Relaxed structures from a DFT study of the Σ17 (334)[1-10] symmetric tilt grain boundary in CsCl-type RuAl

They can include metastable forms and reference structures, such as a clean host or a free molecule. Learned potentials proposed many of the starting structures, and made any amorphous part.

One form of the boundary (48 Al and 48 Ru atoms), relaxed in r2SCAN:
96
Lattice="4.2186 0 0 0 12.2994 0 0 0 25.1212" pbc="T T T"
Ru 0 3.567 0.289
Al 2.109 9.72 0.254
Al 0 6.1 0.79
Ru 2.109 12.26 0.762
Al 2.109 2.502 1.304
Ru 0 8.641 1.267
Al 0 11.166 1.837
Ru 2.109 5.013 1.857
Ru 0 1.399 2.239
Al 2.109 7.551 2.258
Ru 2.109 10.092 2.849
Al 0 3.947 2.885
Al 2.109 0.308 3.259
Ru 0 6.467 3.339
Al 0 9.041 3.812
Ru 2.109 2.876 3.915
Al 2.109 5.349 4.459
Ru 0 11.531 4.477
Al 0 1.769 4.614
Ru 2.109 7.94 4.782
Al 2.109 10.48 5.402
Ru 0 4.273 5.706
Ru 2.109 0.778 5.825
Al 0 6.843 5.765
Ru 0 2.057 6.993
Al 2.109 8.263 7.05
Ru 2.109 5.842 7.055
Ru 0 9.429 7.087
Al 0 11.867 7.05
Al 2.109 3.422 7.467
Ru 2.109 0.869 8.237
Al 0 6.909 8.37
Ru 0 4.39 8.553
Al 2.109 10.54 8.697
Ru 2.109 8.017 9.325
Al 0 1.888 9.428
Ru 0 11.62 9.608
Al 2.109 5.458 9.709
Ru 2.109 2.971 10.225
Al 0 9.122 10.288
Al 2.109 0.4 10.81
Ru 0 6.556 10.805
Al 0 4.031 11.255
Ru 2.109 10.177 11.256
Ru 0 1.485 11.838
Al 2.109 7.642 11.869
Al 0 11.256 12.244
Ru 2.109 5.105 12.29
Al 2.109 2.579 12.815
Ru 0 8.732 12.85
Ru 2.109 0.04 13.323
Al 0 6.199 13.351
Ru 0 3.658 13.828
Al 2.109 9.797 13.865
Al 0 1.133 14.397
Ru 2.109 7.286 14.417
Al 2.109 4.749 14.819
Ru 0 10.901 14.799
Ru 2.109 2.208 15.41
Al 0 8.352 15.446
Al 2.109 11.991 15.82
Ru 0 5.832 15.899
Al 0 3.259 16.372
Ru 2.109 9.423 16.476
Ru 0 0.768 17.038
Al 2.109 6.95 17.019
Al 0 10.531 17.175
Ru 2.109 4.359 17.343
Al 2.109 1.819 17.962
Al 0 5.456 18.325
Ru 0 8.026 18.267
Ru 2.109 11.521 18.385
Al 0 0.432 19.611
Ru 0 2.87 19.648
Al 2.109 4.036 19.61
Ru 2.109 6.457 19.616
Ru 0 10.243 19.553
Al 2.109 8.878 20.028
Ru 2.109 11.43 20.798
Al 0 5.39 20.93
Ru 0 7.91 21.114
Al 2.109 1.76 21.258
Ru 2.109 4.282 21.886
Al 0 10.411 21.989
Ru 0 0.68 22.169
Al 2.109 6.841 22.27
Al 0 3.177 22.848
Ru 2.109 9.328 22.785
Ru 0 5.743 23.365
Al 2.109 11.899 23.37
Ru 2.109 2.122 23.817
Al 0 8.268 23.816
Al 2.109 4.658 24.429
Ru 0 10.815 24.399
Al 0 1.043 24.804
Ru 2.109 7.194 24.851

One form of the boundary (94 Al and 94 Ru atoms), relaxed in r2SCAN:
188
Lattice="8.4373 0 0 0 12.2994 0 0 0 24.7069" pbc="T T T"
Ru 6.328 5.044 0.382
Ru 2.108 5.067 0.436
Al 4.225 11.202 0.438
Al 8.434 11.224 0.391
Ru 4.217 1.443 0.817
Al 6.321 7.59 0.787
Ru 0.003 1.458 0.925
Al 2.111 7.616 0.948
Al 4.222 3.978 1.448
Al 8.434 3.98 1.445
Ru 2.103 10.142 1.438
Ru 6.338 10.12 1.418
Al 6.329 0.342 1.822
Al 2.113 0.358 1.831
Ru 4.223 6.509 1.881
Ru 8.43 6.521 1.874
Al 4.17 9.063 2.431
Ru 6.353 2.914 2.55
Al 0.05 9.094 2.463
Ru 2.087 2.932 2.562
Al 6.319 5.404 2.954
Al 2.115 5.455 2.976
Ru 4.218 11.552 3.033
Ru 0.01 11.63 3.056
Al 4.217 1.819 3.169
Ru 6.328 7.972 3.284
Al 0.005 1.877 3.48
Ru 2.11 7.991 3.576
Al 2.092 10.448 4.024
Al 6.357 10.476 3.959
Ru 0.002 4.389 4.144
Ru 4.212 4.322 4.196
Al 4.231 6.885 4.275
Al 8.424 6.917 4.276
Ru 2.143 0.761 4.369
Ru 6.293 0.765 4.36
Ru 4.215 2.08 5.537
Al 1.906 3.34 5.537
Al 6.547 3.298 5.537
Ru 6.319 5.824 5.537
Ru 2.117 5.863 5.537
Al 6.305 8.312 5.537
Ru 4.044 9.287 5.537
Ru 0.093 9.37 5.537
Al 4.244 11.767 5.537
Al 8.415 11.968 5.537
Ru 2.143 0.761 6.705
Ru 6.293 0.765 6.715
Al 4.231 6.885 6.8
Al 8.424 6.917 6.799
Ru 4.212 4.322 6.879
Ru 0.002 4.389 6.93
Al 2.092 10.448 7.051
Al 6.357 10.476 7.116
Ru 2.11 7.991 7.499
Al 0.005 1.877 7.594
Ru 6.328 7.972 7.791
Al 4.217 1.819 7.905
Ru 0.01 11.63 8.019
Ru 4.218 11.552 8.042
Al 6.319 5.404 8.121
Al 2.115 5.455 8.099
Ru 2.087 2.932 8.513
Ru 6.353 2.914 8.525
Al 0.05 9.094 8.612
Al 4.17 9.063 8.644
Al 2.113 0.358 9.244
Ru 4.223 6.509 9.194
Ru 8.43 6.521 9.2
Al 6.329 0.342 9.252
Al 4.222 3.978 9.626
Al 8.434 3.98 9.63
Ru 2.103 10.142 9.637
Ru 6.338 10.12 9.656
Ru 0.003 1.458 10.149
Al 2.111 7.616 10.127
Ru 4.217 1.443 10.258
Al 6.321 7.59 10.288
Ru 2.108 5.067 10.639
Al 4.225 11.202 10.636
Ru 6.328 5.044 10.692
Al 8.434 11.224 10.683
Al 6.347 2.53 11.173
Al 2.092 2.551 11.166
Ru 0.013 8.697 11.205
Ru 4.202 8.691 11.222
Ru 2.11 0.003 11.708
Al 0 6.15 11.714
Al 4.219 6.15 11.714
Ru 6.327 12.296 11.72
Ru 4.235 3.608 12.206
Ru 8.424 3.603 12.223
Al 6.345 9.748 12.262
Al 2.09 9.769 12.255
Al 0.003 1.075 12.745
Ru 2.109 7.255 12.736
Al 4.212 1.097 12.792
Ru 6.329 7.232 12.79
Al 2.116 4.709 13.141
Ru 4.22 10.856 13.171
Al 6.326 4.683 13.301
Ru 8.434 10.841 13.279
Ru 2.099 2.179 13.772
Ru 6.335 2.157 13.791
Al 0.003 8.319 13.798
Al 4.215 8.322 13.802
Ru 0.007 5.779 14.228
Ru 4.214 5.79 14.235
Al 6.325 11.941 14.185
Al 2.108 11.957 14.176
Al 4.267 3.236 14.785
Al 8.388 3.205 14.817
Ru 2.084 9.385 14.903
Ru 6.351 9.367 14.915
Al 6.322 6.844 15.329
Al 2.118 6.895 15.307
Ru 4.219 0.747 15.387
Ru 8.427 0.67 15.409
Al 4.221 10.48 15.523
Ru 2.109 4.328 15.638
Al 8.432 10.422 15.834
Ru 6.327 4.309 15.929
Al 2.08 1.823 16.312
Al 6.345 1.852 16.377
Ru 8.435 7.91 16.498
Ru 4.225 7.977 16.55
Al 0.013 5.383 16.629
Al 4.206 5.415 16.628
Ru 2.144 11.534 16.713
Ru 6.294 11.538 16.723
Al 0.023 0.331 17.891
Al 4.194 0.533 17.891
Ru 8.344 2.93 17.891
Ru 4.393 3.013 17.891
Al 2.132 3.987 17.891
Ru 6.321 6.436 17.891
Ru 2.118 6.476 17.891
Al 1.89 9.001 17.891
Al 6.532 8.96 17.891
Ru 4.222 10.219 17.891
Ru 2.144 11.534 19.069
Ru 6.294 11.538 19.059
Al 0.013 5.383 19.152
Al 4.206 5.415 19.153
Ru 4.225 7.977 19.232
Ru 8.435 7.91 19.284
Al 6.345 1.852 19.404
Al 2.08 1.823 19.469
Ru 6.327 4.309 19.852
Al 8.432 10.422 19.948
Ru 2.109 4.328 20.144
Al 4.221 10.48 20.259
Ru 4.219 0.747 20.395
Ru 8.427 0.67 20.372
Al 6.322 6.844 20.453
Al 2.118 6.895 20.474
Ru 2.084 9.385 20.879
Ru 6.351 9.367 20.866
Al 4.267 3.236 20.997
Al 8.388 3.205 20.965
Ru 4.214 5.79 21.547
Ru 0.007 5.779 21.554
Al 6.325 11.941 21.597
Al 2.108 11.957 21.606
Ru 2.099 2.179 22.01
Ru 6.335 2.157 21.991
Al 0.003 8.319 21.983
Al 4.215 8.322 21.98
Al 6.326 4.683 22.48
Ru 8.434 10.841 22.503
Al 2.116 4.709 22.641
Ru 4.22 10.856 22.611
Al 0.003 1.075 23.037
Al 4.212 1.097 22.99
Ru 6.329 7.232 22.992
Ru 2.109 7.255 23.046
Al 6.345 9.748 23.52
Al 2.09 9.769 23.527
Ru 4.235 3.608 23.575
Ru 8.424 3.603 23.559
Ru 2.11 0.003 24.074
Al 0 6.15 24.068
Al 4.219 6.15 24.068
Ru 6.327 12.296 24.061
Al 6.347 2.53 24.609
Al 2.092 2.551 24.615
Ru 0.013 8.697 24.576
Ru 4.202 8.691 24.56

One form of the boundary (48 Al and 48 Ru atoms), relaxed in r2SCAN:
96
Lattice="4.2186 0 0 0 12.2994 0 0 0 25.22" pbc="T T T"
Al 3.164 1.813 0.377
Ru 1.055 7.956 0.383
Ru 3.164 4.344 0.775
Al 1.055 10.487 0.781
Ru 1.055 0.724 1.358
Al 3.164 6.877 1.386
Al 1.055 3.254 1.862
Ru 3.164 9.406 1.865
Ru 1.055 5.798 2.375
Al 3.164 11.962 2.4
Ru 3.164 2.166 2.923
Al 1.055 8.309 2.931
Al 3.164 4.683 3.222
Ru 1.055 10.854 3.305
Al 1.055 1.108 3.963
Ru 3.164 7.255 4.06
Al 3.164 9.793 4.361
Ru 1.055 3.639 4.473
Al 1.055 6.211 4.898
Ru 3.164 0.015 5.036
Al 3.164 2.433 5.49
Ru 1.055 8.702 5.614
Ru 3.164 5.034 5.737
Al 1.055 11.239 5.664
Ru 1.055 1.345 6.884
Al 1.055 3.896 6.884
Al 3.164 7.528 6.884
Ru 3.164 10.092 6.884
Ru 3.164 5.034 8.032
Al 1.055 11.239 8.104
Ru 1.055 8.702 8.154
Al 3.164 2.433 8.279
Ru 3.164 0.015 8.732
Al 1.055 6.211 8.87
Ru 1.055 3.639 9.296
Al 3.164 9.793 9.407
Ru 3.164 7.255 9.708
Al 1.055 1.108 9.806
Al 3.164 4.683 10.546
Ru 1.055 10.854 10.463
Ru 3.164 2.166 10.846
Al 1.055 8.309 10.838
Ru 1.055 5.798 11.393
Al 3.164 11.962 11.369
Al 1.055 3.254 11.906
Ru 3.164 9.406 11.903
Ru 1.055 0.724 12.41
Al 3.164 6.877 12.383
Ru 3.164 4.344 12.993
Al 1.055 10.487 12.987
Al 3.164 1.813 13.391
Ru 1.055 7.956 13.385
Al 1.055 5.422 13.996
Ru 3.164 11.575 13.968
Ru 1.055 2.894 14.475
Al 3.164 9.045 14.472
Al 1.055 0.337 15.01
Ru 3.164 6.501 14.985
Al 3.164 3.99 15.541
Ru 1.055 10.133 15.533
Al 1.055 7.617 15.832
Ru 3.164 1.445 15.915
Al 3.164 11.192 16.573
Ru 1.055 5.045 16.67
Al 1.055 2.506 16.971
Ru 3.164 8.66 17.083
Al 3.164 6.088 17.508
Ru 1.055 12.284 17.646
Al 1.055 9.867 18.1
Ru 3.164 3.597 18.224
Al 3.164 1.06 18.274
Ru 1.055 7.266 18.347
Ru 1.055 2.207 19.494
Al 1.055 4.771 19.494
Al 3.164 8.403 19.494
Ru 3.164 10.955 19.494
Ru 1.055 7.266 20.642
Al 3.164 1.06 20.714
Ru 3.164 3.597 20.764
Al 1.055 9.867 20.889
Ru 1.055 12.284 21.343
Al 3.164 6.088 21.48
Ru 3.164 8.66 21.906
Al 1.055 2.506 22.017
Ru 1.055 5.045 22.318
Al 3.164 11.192 22.416
Ru 3.164 1.445 23.073
Al 1.055 7.617 23.156
Al 3.164 3.99 23.448
Ru 1.055 10.133 23.456
Al 1.055 0.337 23.979
Ru 3.164 6.501 24.003
Ru 1.055 2.894 24.513
Al 3.164 9.045 24.516
Al 1.055 5.422 24.993
Ru 3.164 11.575 25.02

One form of the boundary (48 Al and 48 Ru atoms), relaxed in r2SCAN:
96
Lattice="4.2186 0 0 0 12.2994 0 0 0 25.3273" pbc="T T T"
Ru 3.164 5.411 0.233
Al 1.055 11.551 0.264
Al 3.164 7.931 0.807
Ru 1.055 1.801 0.855
Al 1.055 4.31 1.143
Ru 3.164 10.477 1.273
Al 3.164 0.735 1.871
Ru 1.055 6.828 1.901
Al 1.055 9.392 2.334
Ru 3.164 3.288 2.395
Al 3.164 5.816 2.768
Ru 1.055 11.926 2.851
Al 1.055 2.099 3.389
Ru 3.164 8.304 3.389
Ru 1.055 4.679 3.698
Al 3.164 10.833 3.742
Ru 3.164 1.129 4.549
Al 1.055 7.298 4.51
Al 3.164 3.624 4.881
Ru 1.055 9.773 4.952
Al 1.055 0.028 5.341
Al 3.164 8.785 5.889
Ru 1.055 5.108 5.975
Ru 1.055 2.5 6.137
Ru 3.164 11.291 6.269
Al 3.164 6.319 6.796
Ru 3.164 3.925 7.334
Ru 1.055 7.658 7.394
Al 1.055 10.209 7.364
Al 3.164 1.407 7.481
Al 1.055 5.114 8.488
Ru 3.164 11.226 8.586
Ru 1.055 2.567 8.693
Al 3.164 8.626 8.795
Ru 3.164 6.188 9.303
Al 1.055 0.107 9.425
Ru 1.055 9.837 9.775
Al 3.164 3.655 9.899
Ru 3.164 1.132 10.26
Al 1.055 7.296 10.31
Ru 1.055 4.733 10.913
Al 3.164 10.861 11.087
Ru 3.164 8.345 11.332
Al 1.055 2.201 11.384
Al 3.164 5.807 11.921
Ru 1.055 11.974 11.942
Ru 3.164 3.274 12.43
Al 1.055 9.425 12.428
Al 3.164 0.748 12.928
Ru 1.055 6.889 12.896
Al 1.055 4.369 13.471
Ru 3.164 10.498 13.518
Al 3.164 7.989 13.806
Ru 1.055 1.822 13.937
Al 1.055 11.565 14.535
Ru 3.164 5.471 14.564
Al 3.164 2.908 14.998
Ru 1.055 9.011 15.058
Al 1.055 6.484 15.431
Ru 3.164 0.373 15.514
Ru 1.055 3.995 16.053
Al 3.164 10.201 16.052
Al 1.055 1.467 16.405
Ru 3.164 7.62 16.362
Al 3.164 5.002 17.173
Ru 1.055 11.171 17.213
Al 1.055 8.676 17.544
Ru 3.164 2.527 17.615
Al 3.164 12.271 18.004
Al 1.055 3.514 18.553
Ru 3.164 7.191 18.638
Ru 3.164 9.8 18.801
Ru 1.055 1.008 18.932
Al 1.055 5.98 19.46
Al 3.164 2.09 20.027
Ru 1.055 8.374 19.998
Ru 3.164 4.641 20.058
Al 1.055 10.893 20.145
Ru 1.055 1.073 21.25
Al 3.164 7.186 21.151
Ru 3.164 9.732 21.357
Al 1.055 3.673 21.459
Ru 1.055 6.111 21.966
Al 3.164 12.192 22.089
Ru 3.164 2.462 22.439
Al 1.055 8.645 22.562
Ru 1.055 11.168 22.923
Al 3.164 5.003 22.973
Ru 3.164 7.566 23.576
Al 1.055 1.438 23.75
Ru 1.055 3.954 23.996
Al 3.164 10.098 24.048
Ru 3.164 0.325 24.606
Al 1.055 6.492 24.585
Al 3.164 2.874 25.092
Ru 1.055 9.026 25.093

The cleaved cell (48 Al and 48 Ru atoms, net moment 6 μB), relaxed in r2SCAN:
96
Lattice="4.2186 0 0 0 12.2994 0 0 0 38.22" pbc="T T F"
Al 1.055 3.905 6.657
Ru 1.055 1.411 7.098
Ru 3.165 5.03 7.482
Al 1.055 11.177 7.599
Al 3.165 2.57 8.035
Ru 1.055 8.675 8.089
Ru 3.165 0.054 8.42
Al 1.055 6.092 8.51
Al 3.165 9.849 9.045
Ru 1.055 3.589 9.091
Ru 3.165 7.308 9.353
Al 1.055 1.075 9.589
Al 3.165 4.728 10.032
Ru 1.055 10.856 10.064
Ru 3.165 2.182 10.571
Al 1.055 8.33 10.552
Ru 1.055 5.815 11.034
Al 3.165 11.953 11.048
Al 1.055 3.277 11.612
Ru 3.165 9.423 11.582
Al 3.165 6.89 12.016
Ru 1.055 0.726 12.109
Ru 3.165 4.374 12.595
Al 1.055 10.502 12.627
Al 3.165 1.838 13.088
Ru 1.055 7.962 13.052
Al 1.055 5.425 13.645
Ru 3.165 11.58 13.638
Al 3.165 9.054 14.144
Ru 1.055 2.905 14.155
Ru 3.165 6.51 14.632
Al 1.055 0.342 14.696
Al 3.165 4.005 15.173
Ru 1.055 10.138 15.195
Al 1.055 7.619 15.494
Ru 3.165 1.457 15.593
Al 3.165 11.199 16.242
Ru 1.055 5.054 16.328
Al 1.055 2.519 16.652
Ru 3.165 8.665 16.747
Al 3.165 6.095 17.158
Ru 1.055 12.293 17.313
Al 1.055 9.875 17.762
Ru 3.165 3.61 17.885
Al 3.165 1.072 17.95
Ru 1.055 7.27 18.005
Al 1.055 4.763 19.149
Ru 1.055 2.201 19.171
Al 3.165 8.405 19.157
Ru 3.165 10.956 19.164
Ru 1.055 7.256 20.298
Al 3.165 1.055 20.388
Ru 3.165 3.587 20.432
Al 1.055 9.866 20.559
Ru 1.055 12.285 21.025
Al 3.165 6.078 21.126
Ru 3.165 8.657 21.566
Al 1.055 2.507 21.696
Ru 1.055 5.042 21.976
Al 3.165 11.186 22.075
Ru 3.165 1.447 22.745
Al 1.055 7.617 22.812
Al 3.165 3.984 23.13
Ru 1.055 10.135 23.126
Ru 3.165 6.491 23.647
Al 1.055 0.339 23.656
Ru 1.055 2.894 24.199
Al 3.165 9.038 24.157
Al 1.055 5.415 24.652
Ru 3.165 11.567 24.672
Al 3.165 1.805 25.27
Ru 1.055 7.952 25.26
Ru 3.165 4.33 25.697
Al 1.055 10.504 25.704
Al 3.165 6.859 26.209
Ru 1.055 0.729 26.255
Ru 3.165 9.4 26.699
Al 1.055 3.263 26.804
Ru 1.055 5.803 27.241
Al 3.165 11.943 27.243
Ru 3.165 2.167 27.821
Al 1.055 8.345 27.807
Al 3.165 4.699 28.188
Ru 1.055 10.877 28.263
Al 1.055 1.131 28.828
Ru 3.165 7.219 28.771
Al 3.165 9.726 29.131
Ru 1.055 3.725 29.452
Al 1.055 6.247 29.788
Ru 3.165 12.221 29.854
Al 3.165 2.386 30.303
Ru 1.055 8.79 30.471
Ru 3.165 4.955 30.66
Al 1.055 11.362 30.812
Al 3.165 7.434 31.251
Ru 3.165 10.028 31.563

The cleaved cell (48 Al and 48 Ru atoms, net moment 6 μB), relaxed in r2SCAN:
96
Lattice="4.2186 0 0 0 12.2994 0 0 0 38.22" pbc="T T F"
Al 1.055 11.216 7.096
Ru 3.165 4.918 7.162
Al 3.165 2.376 7.467
Ru 1.055 8.733 7.481
Al 1.055 6.233 7.962
Ru 3.165 12.225 7.959
Ru 1.055 3.706 8.313
Al 3.165 9.732 8.506
Ru 3.165 7.209 8.84
Al 1.055 1.095 8.96
Al 3.165 4.69 9.609
Ru 1.055 10.837 9.551
Ru 3.165 2.158 9.947
Al 1.055 8.313 9.964
Ru 1.055 5.795 10.49
Al 3.165 11.928 10.527
Al 1.055 3.253 10.973
Ru 3.165 9.384 11.025
Ru 1.055 0.72 11.513
Al 3.165 6.855 11.49
Ru 3.165 4.326 12.061
Al 1.055 10.485 12.076
Al 3.165 1.799 12.49
Ru 1.055 7.933 12.488
Al 1.055 5.397 13.095
Ru 3.165 11.55 13.087
Ru 1.055 2.876 13.569
Al 3.165 9.025 13.588
Al 1.055 0.319 14.106
Ru 3.165 6.482 14.087
Al 3.165 3.974 14.623
Ru 1.055 10.114 14.637
Al 1.055 7.598 14.939
Ru 3.165 1.428 15.011
Al 3.165 11.171 15.685
Ru 1.055 5.029 15.773
Al 1.055 2.492 16.062
Ru 3.165 8.641 16.192
Al 3.165 6.069 16.614
Ru 1.055 12.274 16.738
Al 1.055 9.856 17.205
Ru 3.165 3.579 17.326
Al 3.165 1.045 17.369
Ru 1.055 7.25 17.455
Ru 1.055 2.206 18.582
Al 1.055 4.768 18.601
Al 3.165 8.403 18.602
Ru 3.165 10.954 18.593
Ru 1.055 7.277 19.749
Al 3.165 1.077 19.807
Ru 3.165 3.613 19.868
Al 1.055 9.881 19.998
Ru 1.055 12.298 20.444
Al 3.165 6.101 20.582
Ru 3.165 8.677 21.013
Al 1.055 2.528 21.103
Ru 1.055 5.066 21.422
Al 3.165 11.21 21.515
Ru 3.165 1.467 22.164
Al 1.055 7.635 22.264
Al 3.165 4.009 22.569
Ru 1.055 10.152 22.566
Al 1.055 0.355 23.068
Ru 3.165 6.515 23.105
Ru 1.055 2.913 23.603
Al 3.165 9.062 23.608
Al 1.055 5.437 24.105
Ru 3.165 11.592 24.121
Al 3.165 1.834 24.673
Ru 1.055 7.977 24.71
Ru 3.165 4.363 25.139
Al 1.055 10.511 25.146
Ru 1.055 0.728 25.664
Al 3.165 6.877 25.683
Al 1.055 3.279 26.149
Ru 3.165 9.417 26.157
Ru 1.055 5.816 26.705
Al 3.165 11.957 26.715
Ru 3.165 2.183 27.199
Al 1.055 8.352 27.276
Al 3.165 4.726 27.7
Ru 1.055 10.894 27.722
Al 1.055 1.106 28.213
Ru 3.165 7.251 28.26
Al 3.165 9.789 28.609
Ru 1.055 3.631 28.669
Al 1.055 6.192 29.258
Ru 3.165 0.015 29.371
Al 3.165 2.54 29.713
Ru 1.055 8.808 29.905
Al 1.055 11.331 30.25
Ru 3.165 5.029 30.268
Ru 1.055 1.526 30.719
Al 3.165 7.488 30.74
Al 1.055 4.008 31.124
Ru 3.165 10.034 31.059
